Relaxed structures: P63/mmc NiSb(10-10) on Fm-3m SrO(100)

4 cells of NiSb(10-10) on 6 of SrO(100), with [0001] along [001]; the film is strained by +0.9% and −1.4% in the plane and +0.3% along its normal. The learned potential PET-MAD placed the film on the substrate, for up to three pairs of terminations. DFT then relaxed up to 6 Å on each side of the interface, with the rest of the substrate held and the rest of the film rigid, and the same atoms of each slab alone.

The interface (32 Ni, 42 O, 32 Sb and 42 Sr atoms), relaxed in r2SCAN+rVV10:
148
Lattice="3.6408 3.6408 0 -10.9224 10.9224 0 0 0 44.8" pbc="T T F"
Sr 0 0 6.929
Sr -3.641 3.641 6.929
Sr 0 3.641 6.929
Sr -7.282 7.282 6.929
Sr -3.641 7.282 6.929
Sr -7.282 10.922 6.929
O -1.821 5.457 7
O 1.819 5.457 7
O -5.462 9.098 7
O -1.821 9.098 7
O -9.103 12.738 7
O -5.462 12.738 7
O -0.001 0.001 9.48
Sr -1.82 1.822 9.479
Sr 1.821 1.822 9.479
O -3.642 3.642 9.48
O -0.001 3.642 9.48
Sr -5.461 5.463 9.479
Sr -1.82 5.463 9.479
O -7.283 7.283 9.48
O -3.642 7.283 9.48
Sr -9.102 9.104 9.479
Sr -5.461 9.104 9.479
O -7.283 10.924 9.48
Sr 0 0 12.061
O -1.82 1.82 12.061
O 1.82 1.82 12.061
Sr -3.641 3.641 12.061
Sr 0 3.641 12.061
O -5.461 5.461 12.061
O -1.82 5.461 12.061
Sr -7.282 7.282 12.061
Sr -3.641 7.282 12.061
O -9.102 9.102 12.061
O -5.461 9.102 12.061
Sr -7.282 10.922 12.061
O 0 0 14.635
Sr -1.82 1.82 14.635
Sr 1.82 1.82 14.635
O -3.641 3.641 14.635
O 0 3.641 14.635
Sr -5.461 5.461 14.635
Sr -1.82 5.461 14.635
O -7.282 7.282 14.635
O -3.641 7.282 14.635
Sr -9.102 9.102 14.635
Sr -5.461 9.102 14.635
O -7.282 10.922 14.635
Sr 0 0 17.209
O -1.82 1.82 17.209
O 1.82 1.82 17.209
Sr -3.641 3.641 17.209
Sr 0 3.641 17.209
O -5.461 5.461 17.209
O -1.82 5.461 17.209
Sr -7.282 7.282 17.209
Sr -3.641 7.282 17.209
O -9.102 9.102 17.209
O -5.461 9.102 17.209
Sr -7.282 10.922 17.209
Sr -1.816 1.815 19.788
Sr 1.814 1.824 19.787
O -3.634 3.649 19.813
O -0.008 3.648 19.808
O 3.64 3.639 19.812
Sr -5.464 5.469 19.791
Sr -1.816 5.472 19.786
O -7.283 7.286 19.812
O -3.635 7.28 19.812
Sr -5.455 9.098 19.785
O -7.287 10.917 19.795
Sr -5.47 12.74 19.778
O -1.821 1.822 22.254
O 1.813 1.82 22.253
Sr -3.62 3.664 22.347
O -5.458 5.468 22.254
O -1.809 5.482 22.297
O -5.46 9.103 22.26
Sr -7.303 10.905 22.312
O -5.474 12.734 22.256
Sr -0.002 3.635 22.355
Sr 3.639 3.638 22.393
Sr -7.281 7.292 22.376
Sr -3.643 7.289 22.378
Sb 1.58 3.66 25.503
Sb -1.222 6.33 25.456
Sb -3.923 9.117 25.488
Sb -6.591 11.894 25.517
Ni -3.426 6.868 26.637
Ni -0.689 4.131 26.651
Ni 1.06 5.913 26.663
Ni -1.652 8.623 26.663
Ni -6.155 9.604 26.684
Ni -4.372 11.359 26.666
Ni -8.879 12.328 26.694
Ni -7.115 14.108 26.668
Sb -0.271 1.842 27.631
Sb -2.996 4.567 27.627
Sb -5.717 7.29 27.627
Sb -8.452 10.026 27.636
Sb 0.187 5.022 28.86
Sb -2.543 7.746 28.852
Sb -5.264 10.486 28.873
Sb -7.996 13.219 28.875
Ni 0.643 2.744 29.978
Ni 2.468 4.575 29.973
Ni -2.094 5.468 29.961
Ni -0.266 7.298 29.983
Ni -4.82 8.202 29.97
Ni -2.987 10.026 29.975
Ni -7.544 10.938 29.987
Ni -5.716 12.766 29.969
Sb -1.629 3.201 31.109
Sb -4.36 5.932 31.109
Sb -7.091 8.662 31.109
Sb -9.821 11.393 31.109
Sb 1.556 3.656 32.222
Sb -1.174 6.387 32.222
Sb -3.905 9.118 32.222
Sb -6.635 11.848 32.222
Ni -0.712 4.118 33.356
Ni 1.095 5.927 33.355
Ni -3.443 6.848 33.356
Ni -1.636 8.657 33.355
Ni -6.173 9.579 33.356
Ni -4.366 11.388 33.355
Ni -8.904 12.309 33.356
Ni -7.097 14.118 33.355
Sb -0.264 1.835 34.439
Sb -2.995 4.566 34.439
Sb -5.726 7.296 34.439
Sb -8.456 10.027 34.439
Sb 0.191 5.021 35.695
Sb -2.539 7.752 35.695
Sb -5.27 10.482 35.695
Sb -8.001 13.213 35.695
Ni 0.621 2.719 36.633
Ni 2.492 4.591 36.633
Ni -2.11 5.45 36.633
Ni -0.239 7.322 36.633
Ni -4.841 8.181 36.633
Ni -2.969 10.053 36.633
Ni -7.571 10.911 36.633
Ni -5.7 12.783 36.633
Sb -1.628 3.198 37.816
Sb -4.359 5.929 37.816
Sb -7.089 8.659 37.816
Sb -9.82 11.39 37.816

The strained slab of P63/mmc NiSb(10-10) alone (32 Ni and 32 Sb atoms), relaxed in r2SCAN+rVV10:
64
Lattice="3.6408 3.6408 0 -10.9224 10.9224 0 0 0 25.6" pbc="T T F"
Sb 1.552 3.664 6.628
Sb -1.179 6.394 6.628
Sb -3.909 9.124 6.628
Sb -6.64 11.855 6.628
Ni -0.693 4.149 7.813
Ni 1.066 5.909 7.813
Ni -3.424 6.879 7.812
Ni -1.664 8.639 7.813
Ni -6.155 9.61 7.813
Ni -4.394 11.37 7.813
Ni -8.886 12.34 7.813
Ni -7.126 14.1 7.813
Sb -0.269 1.843 8.758
Sb -2.999 4.574 8.758
Sb -5.73 7.304 8.758
Sb -8.461 10.034 8.758
Sb 0.186 5.029 10.009
Sb -2.544 7.76 10.009
Sb -5.275 10.49 10.009
Sb -8.006 13.22 10.009
Ni 0.636 2.748 11.108
Ni 2.466 4.578 11.11
Ni -2.094 5.479 11.109
Ni -0.265 7.309 11.11
Ni -4.825 8.209 11.108
Ni -2.995 10.039 11.11
Ni -7.555 10.94 11.109
Ni -5.726 12.77 11.11
Sb -1.635 3.208 12.243
Sb -4.365 5.939 12.243
Sb -7.096 8.669 12.243
Sb -9.826 11.4 12.243
Sb 1.551 3.663 13.356
Sb -1.179 6.394 13.356
Sb -3.91 9.124 13.356
Sb -6.641 11.855 13.356
Ni -0.717 4.125 14.491
Ni 1.09 5.934 14.489
Ni -3.448 6.855 14.491
Ni -1.641 8.664 14.489
Ni -6.179 9.586 14.491
Ni -4.371 11.395 14.489
Ni -8.909 12.316 14.491
Ni -7.102 14.125 14.489
Sb -0.27 1.842 15.574
Sb -3 4.573 15.574
Sb -5.731 7.303 15.574
Sb -8.461 10.034 15.574
Sb 0.186 5.028 16.83
Sb -2.545 7.759 16.83
Sb -5.275 10.489 16.83
Sb -8.006 13.22 16.83
Ni 0.615 2.726 17.767
Ni 2.487 4.598 17.767
Ni -2.115 5.457 17.767
Ni -0.244 7.329 17.767
Ni -4.846 8.188 17.767
Ni -2.974 10.059 17.767
Ni -7.576 10.918 17.767
Ni -5.705 12.79 17.767
Sb -1.633 3.205 18.951
Sb -4.364 5.936 18.951
Sb -7.095 8.666 18.951
Sb -9.825 11.397 18.951
